Relaxed structures: R-3c Al2O3(0001) on F-43m GaAs(111)B

3 cells of Al2O3(0001) on 4 of GaAs(111)B, with [1-100] along [10-1]; the film is strained by −2.9% and −2.9% in the plane and +1.5% along its normal. The learned potential PET-MAD placed the film on the substrate, for up to three pairs of terminations. DFT then relaxed up to 6 Å on each side of the interface, with the rest of the substrate held and the rest of the film rigid, and the same atoms of each slab alone.

The strained slab of R-3c Al2O3(0001) alone (48 Al and 72 O atoms), relaxed in r2SCAN+rVV10:
120
Lattice="7.9899 0 0 -3.9949 6.9194 0 0 0 30.24" pbc="T T F"
Al 3.325 1.152 7.204
Al -0.67 3.458 7.204
Al 3.325 5.764 7.204
O -0.707 1.808 7.439
O 4.773 1.945 7.439
O 1.915 2.009 7.439
O 3.288 4.114 7.439
O -2.08 4.315 7.439
O 0.778 4.251 7.439
O -0.707 6.421 7.439
O -3.217 6.557 7.439
O 1.915 6.622 7.439
Al 0.662 1.151 8.369
Al 4.657 3.458 8.37
Al 0.662 5.764 8.369
Al 5.989 1.151 8.613
Al 1.994 3.458 8.613
Al -2.001 5.764 8.613
O 4.662 0.287 9.628
O 1.909 0.427 9.628
O 7.401 0.434 9.628
O 0.666 2.593 9.628
O 3.406 2.741 9.628
O 5.904 2.733 9.629
O 4.662 4.9 9.628
O -0.589 5.047 9.629
O 1.909 5.04 9.628
Al 3.325 1.151 10.525
Al -0.67 3.458 10.525
Al 3.325 5.764 10.525
Al 0.662 1.151 10.956
Al 4.657 3.458 10.956
Al 0.662 5.764 10.956
O 2.093 1.862 11.833
O 4.557 1.864 11.834
O -0.669 2.035 11.833
O -1.902 4.169 11.833
O 0.562 4.17 11.834
O 3.326 4.342 11.833
O -3.433 6.477 11.834
O 2.093 6.475 11.833
O -0.669 6.648 11.833
Al 5.989 1.151 12.706
Al 1.994 3.458 12.706
Al -2.001 5.764 12.706
Al 3.325 1.151 13.152
Al -0.67 3.458 13.152
Al 3.325 5.764 13.152
O 1.993 0.267 14.025
O 4.757 0.44 14.024
O 7.222 0.441 14.024
O 5.988 2.574 14.025
O 0.762 2.746 14.024
O 3.227 2.748 14.024
O 1.993 4.88 14.025
O -0.768 5.054 14.024
O 4.757 5.052 14.024
Al 0.662 1.151 14.898
Al 4.657 3.458 14.898
Al 0.662 5.764 14.898
Al 5.989 1.151 15.343
Al 1.994 3.458 15.343
Al -2.001 5.764 15.343
O -0.571 1.862 16.216
O 1.894 1.864 16.217
O 4.658 2.035 16.216
O -2.101 4.17 16.217
O 3.424 4.169 16.216
O 0.663 4.342 16.216
O -0.571 6.475 16.216
O 1.894 6.477 16.217
O -3.332 6.648 16.216
Al 3.326 1.151 17.089
Al -0.669 3.458 17.089
Al 3.326 5.764 17.089
Al 0.662 1.151 17.535
Al 4.657 3.458 17.535
Al 0.662 5.764 17.535
O 7.32 0.267 18.408
O 2.093 0.44 18.407
O 4.558 0.441 18.407
O 3.325 2.574 18.408
O 0.563 2.748 18.407
O 6.088 2.746 18.407
O -0.67 4.88 18.408
O 2.093 5.052 18.407
O 4.558 5.054 18.407
Al 5.989 1.151 19.285
Al 1.994 3.458 19.285
Al -2.001 5.764 19.285
Al 3.326 1.151 19.715
Al -0.669 3.457 19.715
Al 3.326 5.764 19.715
O -0.749 1.869 20.609
O 4.742 1.877 20.609
O 1.99 2.014 20.609
O 0.747 4.183 20.609
O 3.246 4.175 20.609
O -2.005 4.321 20.609
O -3.248 6.49 20.609
O -0.749 6.482 20.609
O 1.99 6.627 20.609
Al 0.662 1.152 21.623
Al 4.657 3.458 21.623
Al 0.662 5.765 21.623
Al 5.989 1.152 21.866
Al 1.994 3.458 21.866
Al -2.001 5.764 21.866
O 4.734 0.293 22.797
O 1.877 0.36 22.799
O 7.359 0.495 22.798
O 0.739 2.6 22.797
O 5.872 2.666 22.799
O 3.364 2.801 22.798
O 4.734 4.907 22.797
O 1.877 4.973 22.799
O -0.631 5.108 22.798
Al 3.325 1.152 23.052
Al -0.67 3.458 23.052
Al 3.325 5.765 23.052

The interface (48 Al, 28 As, 28 Ga and 72 O atoms), relaxed in r2SCAN+rVV10:
176
Lattice="7.9899 0 0 -3.9949 6.9194 0 0 0 56" pbc="T T F"
As -2.003 5.761 7.566
Ga -2.003 3.704 9.124
Ga -3.782 6.794 9.133
Ga -0.223 6.79 9.134
As 5.984 1.148 9.653
Ga 1.994 3.463 10.008
As 1.994 1.129 10.272
As -0.03 4.619 10.273
As 4.017 4.624 10.276
Ga 5.992 1.155 12.37
Ga 1.997 1.166 12.694
Ga 0.011 4.606 12.694
Ga 3.985 4.607 12.697
As 0 2.307 13.428
As 3.995 2.307 13.428
As -1.998 5.766 13.428
As 1.998 5.766 13.428
Ga 0 2.307 15.875
Ga 3.995 2.307 15.875
Ga -1.998 5.766 15.875
Ga 1.998 5.766 15.875
As 0 0 16.69
As 3.995 0 16.69
As -1.997 3.46 16.69
As 1.997 3.46 16.69
Ga 0 0 19.136
Ga 3.995 0 19.136
Ga -1.997 3.46 19.136
Ga 1.997 3.46 19.136
As 1.998 1.153 19.952
As 5.992 1.153 19.952
As 0 4.613 19.952
As 3.995 4.613 19.952
Ga 1.998 1.153 22.398
Ga 5.992 1.153 22.398
Ga 0 4.613 22.398
Ga 3.995 4.613 22.398
As 0 2.307 23.214
As 3.995 2.307 23.214
As -1.998 5.766 23.214
As 1.998 5.766 23.214
Ga -0.055 2.292 25.662
Ga 3.986 2.311 25.683
Ga 2.014 5.736 25.659
Ga -1.992 5.807 25.661
As 3.984 6.913 26.419
As 1.932 3.431 26.494
As -2.008 3.52 26.507
As 0.043 6.894 26.501
Ga 3.989 6.916 28.831
Ga 4.06 0.493 28.901
Ga 2.377 3.142 28.886
Ga 5.505 3.285 28.907
As 1.944 1.012 29.916
As 6.137 1.193 29.915
As 3.852 4.722 29.927
Al 2.617 0.005 32.434
Al 6.614 2.245 32.424
Al 2.673 4.59 32.429
O 0.054 1.431 32.791
O 1.218 3.806 32.765
O -1.325 3.898 32.766
O -2.801 6.093 32.784
O 0.028 6.055 32.766
O 2.666 6.236 32.79
O 5.18 1.498 32.867
O 2.684 1.621 32.87
O 4.038 3.721 32.867
Al 1.302 2.298 33.739
Al 5.316 4.58 33.736
Al 1.293 6.884 33.739
Al -0.026 4.586 33.936
Al 3.969 2.28 34.031
Al 3.968 6.893 33.974
O 4.06 0.691 35.016
O 6.556 0.678 34.998
O 1.292 0.839 34.996
O 0.061 3.012 34.977
O 2.549 2.995 35.017
O 5.3 3.152 35.016
O -1.431 5.299 34.974
O 4.063 5.318 34.995
O 1.295 5.447 34.976
Al 6.639 2.277 35.88
Al 2.636 4.592 35.881
Al -1.361 6.887 35.881
Al 1.309 2.28 36.324
Al 5.3 4.582 36.323
Al 1.303 6.894 36.324
O 2.636 1.396 37.198
O -0.125 1.569 37.197
O 5.4 1.567 37.197
O -1.359 3.702 37.198
O 1.405 3.874 37.197
O 3.87 3.875 37.197
O 2.636 6.009 37.198
O -2.59 6.18 37.197
O -0.125 6.181 37.197
Al 3.969 2.279 38.07
Al -0.026 4.586 38.07
Al 3.969 6.892 38.07
Al 6.632 2.279 38.517
Al 2.637 4.586 38.517
Al -1.358 6.892 38.517
O 1.206 0.685 39.388
O 6.732 0.683 39.389
O 3.969 0.856 39.389
O 2.737 2.99 39.389
O 5.201 2.992 39.388
O -0.025 3.163 39.389
O -1.258 5.297 39.389
O 1.206 5.298 39.388
O 3.969 5.469 39.389
Al 1.306 2.279 40.262
Al 5.301 4.586 40.262
Al 1.306 6.892 40.262
Al 3.969 2.279 40.707
Al -0.026 4.586 40.707
Al 3.969 6.892 40.707
O 5.3 1.396 41.581
O 0.074 1.567 41.58
O 2.538 1.569 41.58
O 1.305 3.702 41.581
O -1.457 3.875 41.58
O 4.069 3.874 41.58
O -2.69 6.009 41.581
O 0.074 6.18 41.58
O 2.538 6.181 41.58
Al 6.632 2.279 42.453
Al 2.637 4.586 42.453
Al -1.358 6.892 42.453
Al 1.306 2.279 42.9
Al 5.301 4.586 42.9
Al 1.306 6.892 42.9
O 1.405 0.683 43.772
O 3.869 0.685 43.771
O 6.633 0.856 43.771
O -0.126 2.992 43.771
O 5.4 2.99 43.772
O 2.638 3.163 43.771
O 1.405 5.297 43.772
O 3.869 5.298 43.771
O -1.357 5.469 43.771
Al 3.969 2.279 44.649
Al -0.026 4.586 44.649
Al 3.969 6.892 44.649
Al 6.633 2.279 45.079
Al 2.638 4.586 45.079
Al -1.357 6.892 45.079
O -0.021 1.416 45.973
O 2.717 1.562 45.973
O 5.217 1.554 45.973
O 3.974 3.722 45.973
O -1.278 3.869 45.973
O 1.222 3.861 45.973
O -0.021 6.029 45.973
O -2.772 6.167 45.973
O 2.717 6.175 45.973
Al 1.306 2.28 46.987
Al 5.301 4.586 46.987
Al 1.306 6.893 46.987
Al 3.969 2.28 47.23
Al -0.026 4.586 47.23
Al 3.969 6.893 47.23
O 6.593 0.629 48.163
O 1.228 0.831 48.162
O 4.085 0.764 48.161
O 2.599 2.936 48.163
O 0.09 3.07 48.161
O 5.223 3.138 48.162
O -1.396 5.242 48.163
O 1.228 5.444 48.162
O 4.085 5.377 48.161
Al 6.632 2.279 48.417
Al 2.637 4.586 48.417
Al -1.358 6.892 48.417
